Relaxed surfaces of Cu3Sb (P21/c)

Miller indices refer to the conventional cell with roughly a = 12.3 Å, b = 5.0 Å, c = 4.4 Å, beta = 103.7°. A slab's termination, or an adsorbate's site, needn't be the most stable one. Unless it was free, the lattice is the bulk crystal's, which may come from another functional.

A (100) slab (12 Cu and 4 Sb atoms), relaxed in r2SCAN:
16
Lattice="4.3577 0 0 0 5.0337 0 0 0 23.0573" pbc="T T F"
Sb 0.403 0.266 7.146
Sb 2.582 2.251 7.146
Cu 1.795 0.65 9.417
Cu 3.974 1.867 9.417
Cu 1.823 3.172 9.493
Cu 4.002 4.379 9.493
Cu 3.236 0.621 11.524
Cu 1.057 1.896 11.524
Cu 3.301 3.138 11.533
Cu 1.122 4.412 11.533
Cu 0.356 0.655 13.565
Cu 2.535 1.862 13.565
Cu 0.384 3.167 13.641
Cu 2.563 4.384 13.641
Sb 1.775 2.783 15.911
Sb 3.954 4.768 15.911

A (112) slab (72 Cu and 24 Sb atoms), relaxed in r2SCAN with the first 36 atoms held:
96
Lattice="10.9701 0 0 -3.3676 13.2624 0 0 0 25.1931" pbc="T T F"
Cu -0.066 13.164 10.484
Cu 5.166 11.018 10.619
Cu 2.436 2.245 10.857
Cu 7.669 0.099 10.992
Sb 4.009 8.704 11.15
Cu -1.506 11.159 11.143
Cu 6.812 2.422 11.303
Cu 1.014 0.285 11.463
Sb 6.282 5.005 11.452
Cu 2.862 11.337 11.593
Cu 0.121 2.663 11.742
Cu 5.337 0.452 11.872
Sb 7.671 8.995 11.883
Cu 7.141 11.578 12.031
Cu 4.489 2.841 12.192
Sb -1.026 5.296 12.185
Cu 9.652 0.639 12.342
Cu 0.547 11.755 12.477
Cu 8.787 2.982 12.716
Cu 3.049 0.836 12.851
Sb -0.611 9.442 13.008
Cu 4.845 11.897 13.002
Cu 2.192 3.159 13.162
Cu 7.365 1.023 13.321
Sb 1.663 5.742 13.31
Cu -1.758 12.075 13.451
Cu 6.472 3.4 13.601
Cu 0.717 1.19 13.73
Sb 3.051 9.733 13.741
Cu 2.521 12.316 13.89
Sb 5.325 6.033 14.044
Cu -0.131 3.578 14.05
Cu 5.032 1.376 14.201
Cu 6.897 12.493 14.336
Cu 4.167 3.72 14.574
Cu 9.4 1.574 14.709
Sb 3.085 9.368 6.845
Cu -1.737 11.422 6.996
Sb 7.509 9.5 7.078
Cu 0.636 10.209 7.108
Cu 0.739 0.533 7.281
Cu 2.48 11.806 7.416
Cu 5.033 0.845 7.679
Sb 5.462 3.367 7.782
Cu 6.845 11.954 7.797
Cu 9.407 1 8.032
Sb 8.527 3.423 7.972
Cu 5.247 10.099 8.19
Cu 0.187 12.269 8.188
Cu 2.725 1.307 8.516
Cu 4.522 12.41 8.65
Cu -1.078 10.038 8.855
Cu 7.073 1.495 8.967
Sb 1.208 8.473 9.055
Cu -2.051 12.528 9.19
Sb 8.492 7.911 9.306
Cu 3.112 10.347 9.345
Cu 0.462 1.662 9.441
Sb -0.071 4.238 9.621
Cu 2.271 12.792 9.634
Cu 7.465 10.446 9.678
Cu 4.737 1.902 9.9
Sb 3.804 4.407 10.039
Cu 6.582 12.939 10.041
Cu 0.813 10.81 10.197
Cu 9.091 2.157 10.31
Cu 0.243 12.581 14.884
Cu 8.52 3.928 14.996
Cu 2.751 1.798 15.152
Sb 5.529 10.331 15.154
Cu 4.596 12.836 15.293
Cu 1.869 4.292 15.515
Cu 7.063 1.945 15.559
Sb -1.566 10.499 15.572
Cu 6.222 4.39 15.848
Cu -2.098 13.075 15.752
Sb 0.841 6.827 15.887
Cu 0.415 2.21 16.004
Sb 8.126 6.264 16.139
Cu 2.261 13.243 16.226
Cu -0.559 4.7 16.338
Cu 4.812 2.328 16.543
Cu 9.976 0.168 16.677
Cu 9.147 2.468 17.005
Cu 4.086 4.639 17.003
Cu 3.294 0.475 17.162
Sb 0.807 11.315 17.221
Cu 2.488 2.783 17.396
Sb 3.872 11.37 17.412
Cu 7.668 0.63 17.514
Cu 6.853 2.932 17.777
Cu 0.992 0.942 17.913
Cu 8.698 4.529 18.085
Sb 1.824 5.238 18.115
Cu 0.101 3.316 18.197
Sb 6.248 5.369 18.348

A (121) slab (60 Cu and 20 Sb atoms), relaxed in r2SCAN with the first 32 atoms held:
80
Lattice="10.0646 0 0 -3.5619 12.8867 0 0 0 24.7459" pbc="T T F"
Cu 1.239 2.44 10.542
Cu 6.289 2.386 10.509
Sb 6.254 8.557 10.482
Cu 3.798 2.373 10.55
Cu 8.808 2.43 10.576
Sb -0.931 8.374 11.085
Cu 1.278 0.004 11.31
Cu 3.803 0 11.323
Cu 6.262 0 11.338
Cu 5.224 12.882 11.351
Sb 7.433 4.513 11.576
Cu 5.264 10.446 12.119
Cu -2.305 10.457 12.085
Cu 2.705 10.514 12.111
Sb 0.249 4.329 12.179
Cu 0.214 10.501 12.152
Cu 0.024 1.738 12.635
Cu 2.516 1.75 12.594
Cu 7.53 1.805 12.627
Sb 2.48 7.922 12.567
Cu 5.034 1.795 12.66
Sb 5.36 7.738 13.17
Cu 1.451 12.247 13.436
Cu -1.074 12.251 13.423
Cu 4.008 12.256 13.395
Cu 6.532 12.252 13.408
Sb 3.66 3.878 13.661
Cu 1.49 9.811 14.204
Cu 3.986 9.822 14.17
Cu -1.069 9.878 14.196
Cu 6.505 9.866 14.237
Sb 6.54 3.694 14.264
Sb 4.379 3.477 6.567
Cu 1.261 1.037 7.212
Cu 3.767 1.081 7.207
Cu 8.765 1.194 7.257
Cu 6.14 1.701 7.372
Cu 2.809 12.181 7.717
Cu 0.354 11.699 8.003
Cu 5.278 11.758 7.983
Sb 2.44 9.718 8.075
Cu -2.221 11.616 8.058
Sb 7.791 3.421 8.157
Sb -0.517 9.272 8.268
Cu 0.158 2.91 8.355
Cu 2.567 2.865 8.351
Cu 0.006 0.564 9.249
Cu 2.519 0.529 9.266
Cu 5.026 0.64 9.272
Cu 7.561 0.69 9.277
Sb 4.425 4.528 9.292
Sb 1.384 4.942 9.478
Cu 3.934 11.093 9.972
Cu 6.437 11.115 10.045
Cu -1.032 11.05 10.105
Cu 1.482 11.066 10.086
Cu 3.761 1.202 14.641
Cu 6.356 1.137 14.701
Cu 1.247 1.186 14.66
Cu 8.859 1.158 14.774
Sb 1.346 7.309 15.268
Sb -1.696 7.723 15.454
Cu -2.297 11.612 15.473
Cu 5.233 11.561 15.469
Cu 0.21 11.722 15.48
Cu 2.723 11.688 15.497
Cu 2.572 9.341 16.391
Cu 0.162 9.387 16.395
Sb 3.246 2.979 16.478
Sb 5.002 8.831 16.589
Cu 2.375 0.552 16.743
Cu 4.95 0.635 16.688
Sb 0.289 2.534 16.671
Cu 7.516 0.493 16.763
Cu 9.985 0.071 17.029
Cu 6.654 10.551 17.374
Cu 4.029 11.057 17.489
Cu -1.038 11.171 17.539
Cu 1.468 11.214 17.534
Sb -1.65 8.774 18.179

A (31-1) slab (48 Cu and 16 Sb atoms), relaxed in r2SCAN with the first 22 atoms held:
64
Lattice="6.6579 0 0 0.1643 14.43 0 0 0 26.4783" pbc="T T F"
Cu 3.104 6.447 11.342
Cu 4.021 4.078 11.493
Cu 5.006 1.765 11.626
Cu 0.707 6.798 12.037
Cu 1.692 4.486 12.171
Cu 2.609 2.116 12.322
Cu 5.025 7.243 12.769
Sb 3.958 14.189 12.842
Cu 5.961 4.908 12.866
Cu 0.263 2.558 13.048
Sb 1.03 14.37 13.139
Sb 1.995 10.336 13.339
Cu 2.598 7.717 13.43
Cu 3.558 5.368 13.613
Sb 5.725 10.517 13.636
Cu 4.494 3.033 13.709
Cu 0.252 8.16 14.157
Cu 1.169 5.79 14.307
Cu 2.154 3.478 14.441
Cu 4.513 8.51 14.852
Cu 5.498 6.198 14.986
Cu 6.415 3.829 15.136
Cu 4.115 3.765 7.254
Sb 1.181 6.704 7.533
Cu 1.748 4.191 7.827
Cu 2.68 1.968 8.04
Sb 4.941 7.026 7.961
Cu 6.054 4.68 8.481
Cu 0.288 2.379 8.64
Cu 1.298 0.163 8.869
Cu 3.629 5.095 9.207
Cu 4.625 2.781 9.352
Cu 5.516 0.49 9.462
Cu 1.25 5.537 9.939
Sb 1.627 8.231 10.018
Cu 2.185 3.215 10.081
Cu 3.185 0.905 10.186
Sb 4.179 12.889 10.261
Sb 4.567 8.552 10.455
Cu 5.475 6.017 10.594
Sb 0.459 12.95 10.597
Cu 6.429 3.662 10.795
Cu 0.706 1.332 10.905
Cu 2.155 8.944 15.574
Cu 3.09 6.613 15.683
Cu 4.044 4.259 15.885
Sb 2.566 11.755 15.881
Sb 4.951 1.723 16.023
Sb 5.504 11.817 16.218
Cu 6.334 9.37 16.292
Cu 0.676 7.06 16.398
Sb 1.234 2.045 16.46
Cu 1.611 4.739 16.539
Cu 4.003 9.786 17.016
Cu 4.894 7.494 17.126
Cu 5.89 5.181 17.272
Cu 1.563 10.113 17.609
Cu 2.573 7.897 17.838
Cu 3.465 5.595 17.997
Cu 0.181 8.308 18.438
Sb 4.578 3.249 18.517
Cu 1.113 6.085 18.652
Sb 1.679 3.571 18.945
Cu 5.404 6.511 19.224

A (31-1) slab (72 Cu and 24 Sb atoms), relaxed in r2SCAN with the first 22 atoms held:
96
Lattice="6.6579 0 0 0.1643 14.43 0 0 0 32.1074" pbc="T T F"
Cu 0.252 8.16 14.157
Cu 1.169 5.79 14.307
Cu 2.154 3.478 14.441
Cu 4.513 8.51 14.852
Cu 5.498 6.198 14.986
Cu 6.415 3.829 15.136
Cu 2.173 8.955 15.584
Sb 0.941 1.472 15.657
Cu 3.108 6.621 15.68
Cu 4.069 4.271 15.863
Sb 4.672 1.652 15.953
Cu 6.404 9.43 16.245
Sb 5.801 12.049 16.154
Cu 0.706 7.08 16.427
Cu 1.642 4.746 16.524
Sb 2.873 12.229 16.451
Cu 4.057 9.872 16.971
Cu 4.974 7.503 17.122
Cu 5.96 5.191 17.255
Cu 1.661 10.223 17.667
Cu 2.646 7.911 17.8
Cu 3.563 5.541 17.951
Cu 4.144 3.742 7.274
Sb 1.205 6.619 7.489
Cu 1.781 4.139 7.827
Sb 4.978 6.912 7.867
Cu 2.719 1.925 8.053
Cu 6.109 4.618 8.509
Cu 0.343 2.312 8.673
Cu 1.327 0.02 8.92
Cu 3.653 5.07 9.223
Cu 5.493 0.476 9.412
Cu 4.675 2.784 9.383
Sb 3.692 12.956 9.708
Cu 1.285 5.538 9.951
Sb 1.721 8.205 10.011
Cu 2.181 3.232 10.102
Cu 3.195 0.999 10.202
Sb 6.678 12.689 10.164
Sb 4.671 8.457 10.375
Cu 5.529 5.938 10.605
Cu 0.755 1.271 10.92
Cu 6.47 3.581 10.856
Cu 3.161 6.385 11.365
Cu 4.077 4.016 11.499
Cu 5.047 1.627 11.721
Cu 0.747 6.848 12.049
Cu 1.694 4.487 12.197
Cu 2.651 2.145 12.345
Sb 3.249 13.97 12.435
Cu 5.04 7.255 12.743
Sb 0.224 14.064 12.805
Cu 5.976 4.912 12.877
Cu 0.298 2.437 13.11
Sb 1.973 10.161 13.273
Cu 2.628 7.663 13.45
Cu 3.576 5.348 13.615
Cu 4.517 3.037 13.732
Sb 5.755 10.507 13.653
Cu 5.956 10.664 18.375
Sb 4.718 3.194 18.455
Cu 0.238 8.352 18.492
Cu 1.187 6.038 18.657
Sb 1.841 3.54 18.834
Cu 3.516 11.264 18.997
Cu 4.497 8.789 19.23
Sb 3.755 14.067 19.302
Cu 5.433 6.446 19.364
Sb 0.73 14.161 19.673
Cu 1.163 11.556 19.763
Cu 2.12 9.214 19.911
Cu 3.067 6.853 20.059
Cu 5.426 12.074 20.386
Cu 6.396 9.685 20.608
Cu 0.653 7.316 20.742
Cu 3.06 12.43 21.188
Cu 4.002 10.12 21.251
Cu 4.943 7.763 21.502
Sb 5.801 5.244 21.732
Sb 3.795 1.012 21.943
Cu 0.619 12.702 21.906
Cu 1.634 10.469 22.006
Sb 2.094 5.496 22.096
Cu 2.53 8.163 22.156
Sb 0.122 0.745 22.399
Cu 5.797 10.917 22.724
Cu 4.98 13.225 22.696
Cu 0.161 8.631 22.885
Cu 2.488 13.681 23.187
Cu 3.472 11.388 23.434
Cu 4.364 9.083 23.599
Cu 1.096 11.775 24.054
Sb 5.494 6.789 24.241
Cu 2.033 9.562 24.28
Sb 2.61 7.082 24.619
Cu 6.329 9.959 24.834
